Relaxed structures from a DFT study of BF2 adsorbed on Pt(111)

They can include metastable forms and reference structures, such as a clean host or a free molecule. Learned potentials proposed many of the starting structures, and made any amorphous part.

A slab (BF2Pt76), relaxed in rev-vdW-DF2 with the first 38 atoms held:
79
Lattice="12.1874 0 0 -6.0937 10.5546 0 0 0 22.5" pbc="T T F"
Pt 0 0 6
Pt 4.811 0.555 6
Pt 9.622 1.111 6
Pt 2.245 1.667 6
Pt 7.056 2.222 6
Pt -0.321 2.777 6
Pt 4.49 3.333 6
Pt 9.301 3.889 6
Pt 1.924 4.444 6
Pt 6.735 5 6
Pt -0.641 5.555 6
Pt 4.169 6.111 6
Pt -3.207 6.666 6
Pt 1.604 7.222 6
Pt 6.414 7.777 6
Pt -0.962 8.333 6
Pt 3.849 8.888 6
Pt -3.528 9.444 6
Pt 1.283 9.999 6
Pt 3.207 0.37 8.283
Pt 8.018 0.926 8.283
Pt 0.641 1.481 8.283
Pt 5.452 2.037 8.283
Pt 10.263 2.592 8.283
Pt 2.886 3.148 8.283
Pt 7.697 3.703 8.283
Pt 0.321 4.259 8.283
Pt 5.132 4.814 8.283
Pt -2.245 5.37 8.283
Pt 2.566 5.925 8.283
Pt 7.377 6.481 8.283
Pt 0 7.036 8.283
Pt 4.811 7.592 8.283
Pt -2.566 8.147 8.283
Pt 2.245 8.703 8.283
Pt -5.132 9.258 8.283
Pt -0.321 9.814 8.283
Pt 4.49 10.369 8.283
Pt 6.414 0.737 10.54
Pt 3.842 1.847 10.541
Pt 8.669 2.398 10.541
Pt 1.286 2.96 10.543
Pt 6.097 3.515 10.539
Pt -1.278 4.065 10.538
Pt 3.532 4.63 10.541
Pt 8.343 5.18 10.541
Pt 0.967 5.74 10.54
Pt 5.778 6.3 10.539
Pt -1.602 6.848 10.54
Pt 3.217 7.413 10.542
Pt -4.167 7.963 10.543
Pt 0.643 8.517 10.541
Pt -1.932 9.629 10.54
Pt 2.891 10.182 10.544
Pt 1.586 0.182 10.572
Pt 11.238 1.28 10.568
Pt 5.463 9.089 10.567
Pt 4.821 0.563 12.834
Pt 9.624 1.123 12.838
Pt 2.259 1.676 12.84
Pt 7.06 2.231 12.832
Pt -0.317 2.796 12.829
Pt 4.499 3.341 12.832
Pt 9.308 3.896 12.832
Pt 1.932 4.452 12.833
Pt 6.743 5.003 12.832
Pt -0.634 5.567 12.831
Pt 4.176 6.118 12.834
Pt -3.201 6.674 12.832
Pt 1.61 7.23 12.831
Pt 6.421 7.775 12.828
Pt -0.953 8.34 12.831
Pt 3.855 8.891 12.839
Pt -3.514 9.451 12.84
Pt 1.292 10.008 12.834
Pt 0.01 0.008 13.022
B -0.007 0.013 15.042
F -0.189 1.135 15.736
F 6.258 9.449 15.744

A slab (BF2Pt76), relaxed in rev-vdW-DF2 with the first 38 atoms held:
79
Lattice="12.1874 0 0 -6.0937 10.5546 0 0 0 22.5" pbc="T T F"
Pt 0 0 6
Pt 4.811 0.555 6
Pt 9.622 1.111 6
Pt 2.245 1.667 6
Pt 7.056 2.222 6
Pt -0.321 2.777 6
Pt 4.49 3.333 6
Pt 9.301 3.889 6
Pt 1.924 4.444 6
Pt 6.735 5 6
Pt -0.641 5.555 6
Pt 4.169 6.111 6
Pt -3.207 6.666 6
Pt 1.604 7.222 6
Pt 6.414 7.777 6
Pt -0.962 8.333 6
Pt 3.849 8.888 6
Pt -3.528 9.444 6
Pt 1.283 9.999 6
Pt 3.207 0.37 8.283
Pt 8.018 0.926 8.283
Pt 0.641 1.481 8.283
Pt 5.452 2.037 8.283
Pt 10.263 2.592 8.283
Pt 2.886 3.148 8.283
Pt 7.697 3.703 8.283
Pt 0.321 4.259 8.283
Pt 5.132 4.814 8.283
Pt -2.245 5.37 8.283
Pt 2.566 5.925 8.283
Pt 7.377 6.481 8.283
Pt 0 7.036 8.283
Pt 4.811 7.592 8.283
Pt -2.566 8.147 8.283
Pt 2.245 8.703 8.283
Pt -5.132 9.258 8.283
Pt -0.321 9.814 8.283
Pt 4.49 10.369 8.283
Pt 1.601 0.178 10.54
Pt 11.227 1.292 10.536
Pt 3.862 1.839 10.542
Pt 8.661 2.403 10.536
Pt 1.291 2.956 10.537
Pt 6.1 3.506 10.541
Pt -1.28 4.072 10.54
Pt 3.536 4.625 10.542
Pt 8.338 5.186 10.538
Pt 0.968 5.738 10.533
Pt 5.772 6.294 10.542
Pt -1.601 6.853 10.542
Pt -4.181 7.962 10.543
Pt -1.923 9.624 10.542
Pt 6.434 0.718 10.565
Pt 3.216 7.413 10.554
Pt 0.646 8.525 10.555
Pt 5.429 9.072 10.564
Pt 2.883 10.169 10.571
Pt 0.011 0.001 12.836
Pt 4.838 0.548 12.84
Pt 9.646 1.155 12.808
Pt 2.258 1.668 12.83
Pt 7.061 2.225 12.836
Pt -0.305 2.786 12.83
Pt 4.501 3.328 12.834
Pt 9.302 3.907 12.829
Pt 1.937 4.434 12.831
Pt 6.736 5.01 12.831
Pt -0.642 5.557 12.833
Pt 4.174 6.113 12.837
Pt -3.208 6.674 12.83
Pt 1.595 7.187 12.802
Pt 6.398 7.791 12.839
Pt -0.958 8.337 12.838
Pt -3.52 9.448 12.831
Pt 3.837 8.906 12.977
Pt 1.312 9.998 12.977
B 2.565 9.44 14.718
F 2.117 8.394 15.445
F 3.015 10.48 15.453

A slab (BF2Pt76), relaxed in rev-vdW-DF2 with the first 38 atoms held:
79
Lattice="12.1874 0 0 -6.0937 10.5546 0 0 0 22.5" pbc="T T F"
Pt 0 0 6
Pt 4.811 0.555 6
Pt 9.622 1.111 6
Pt 2.245 1.667 6
Pt 7.056 2.222 6
Pt -0.321 2.777 6
Pt 4.49 3.333 6
Pt 9.301 3.889 6
Pt 1.924 4.444 6
Pt 6.735 5 6
Pt -0.641 5.555 6
Pt 4.169 6.111 6
Pt -3.207 6.666 6
Pt 1.604 7.222 6
Pt 6.414 7.777 6
Pt -0.962 8.333 6
Pt 3.849 8.888 6
Pt -3.528 9.444 6
Pt 1.283 9.999 6
Pt 3.207 0.37 8.283
Pt 8.018 0.926 8.283
Pt 0.641 1.481 8.283
Pt 5.452 2.037 8.283
Pt 10.263 2.592 8.283
Pt 2.886 3.148 8.283
Pt 7.697 3.703 8.283
Pt 0.321 4.259 8.283
Pt 5.132 4.814 8.283
Pt -2.245 5.37 8.283
Pt 2.566 5.925 8.283
Pt 7.377 6.481 8.283
Pt 0 7.036 8.283
Pt 4.811 7.592 8.283
Pt -2.566 8.147 8.283
Pt 2.245 8.703 8.283
Pt -5.132 9.258 8.283
Pt -0.321 9.814 8.283
Pt 4.49 10.369 8.283
Pt 1.614 0.176 10.539
Pt 6.416 0.738 10.544
Pt 11.229 1.295 10.538
Pt 3.856 1.838 10.541
Pt 8.664 2.408 10.541
Pt 1.288 2.957 10.541
Pt 6.097 3.516 10.54
Pt -1.277 4.081 10.543
Pt 3.529 4.624 10.54
Pt 8.347 5.188 10.539
Pt 0.964 5.738 10.544
Pt 5.774 6.294 10.54
Pt 3.201 7.406 10.539
Pt -4.164 7.96 10.542
Pt 5.453 9.071 10.539
Pt 2.883 10.181 10.539
Pt -1.59 6.866 10.568
Pt 0.628 8.514 10.567
Pt -1.908 9.61 10.572
Pt 0.005 0.009 12.83
Pt 4.816 0.568 12.844
Pt 9.633 1.12 12.831
Pt 2.253 1.674 12.833
Pt 7.064 2.228 12.834
Pt -0.312 2.783 12.833
Pt 4.498 3.341 12.832
Pt 9.309 3.895 12.834
Pt 1.931 4.451 12.833
Pt 6.741 5.006 12.83
Pt -0.635 5.557 12.844
Pt 4.18 6.115 12.83
Pt -3.203 6.666 12.829
Pt 1.62 7.226 12.833
Pt 6.423 7.785 12.831
Pt 3.859 8.895 12.831
Pt -3.526 9.456 12.835
Pt 1.299 10.01 12.828
Pt -0.956 8.34 13.022
B -0.938 8.32 15.042
F -2.006 7.95 15.745
F 0.141 8.678 15.736

A slab (BF2Pt76), relaxed in rev-vdW-DF2 with the first 38 atoms held:
79
Lattice="12.1874 0 0 -6.0937 10.5546 0 0 0 22.5" pbc="T T F"
Pt 0 0 6
Pt 4.811 0.555 6
Pt 9.622 1.111 6
Pt 2.245 1.667 6
Pt 7.056 2.222 6
Pt -0.321 2.777 6
Pt 4.49 3.333 6
Pt 9.301 3.889 6
Pt 1.924 4.444 6
Pt 6.735 5 6
Pt -0.641 5.555 6
Pt 4.169 6.111 6
Pt -3.207 6.666 6
Pt 1.604 7.222 6
Pt 6.414 7.777 6
Pt -0.962 8.333 6
Pt 3.849 8.888 6
Pt -3.528 9.444 6
Pt 1.283 9.999 6
Pt 3.207 0.37 8.283
Pt 8.018 0.926 8.283
Pt 0.641 1.481 8.283
Pt 5.452 2.037 8.283
Pt 10.263 2.592 8.283
Pt 2.886 3.148 8.283
Pt 7.697 3.703 8.283
Pt 0.321 4.259 8.283
Pt 5.132 4.814 8.283
Pt -2.245 5.37 8.283
Pt 2.566 5.925 8.283
Pt 7.377 6.481 8.283
Pt 0 7.036 8.283
Pt 4.811 7.592 8.283
Pt -2.566 8.147 8.283
Pt 2.245 8.703 8.283
Pt -5.132 9.258 8.283
Pt -0.321 9.814 8.283
Pt 4.49 10.369 8.283
Pt 1.61 0.19 10.54
Pt 6.416 0.738 10.54
Pt 11.234 1.3 10.54
Pt 3.852 1.852 10.544
Pt 8.66 2.407 10.541
Pt 6.085 3.518 10.542
Pt -1.278 4.072 10.544
Pt 8.339 5.182 10.54
Pt 5.769 6.292 10.539
Pt -1.592 6.841 10.542
Pt 3.21 7.404 10.542
Pt -4.164 7.959 10.539
Pt 0.647 8.508 10.538
Pt 5.457 9.073 10.54
Pt -1.919 9.623 10.541
Pt 2.891 10.184 10.54
Pt 1.294 2.977 10.565
Pt 3.512 4.625 10.571
Pt 0.977 5.721 10.571
Pt 0.008 0.006 12.833
Pt 4.819 0.564 12.833
Pt 9.628 1.119 12.83
Pt 2.253 1.664 12.83
Pt 7.066 2.229 12.831
Pt -0.316 2.779 12.831
Pt 4.503 3.341 12.845
Pt 9.311 3.898 12.834
Pt 6.747 5.006 12.833
Pt -0.635 5.566 12.845
Pt 4.186 6.121 12.831
Pt -3.199 6.675 12.832
Pt 1.609 7.239 12.831
Pt 6.426 7.785 12.831
Pt -0.953 8.34 12.833
Pt 3.858 8.896 12.832
Pt -3.518 9.446 12.833
Pt 1.291 10.011 12.831
Pt 1.934 4.453 13.022
B 1.931 4.45 15.043
F 1.537 3.386 15.739
F 2.324 5.513 15.742
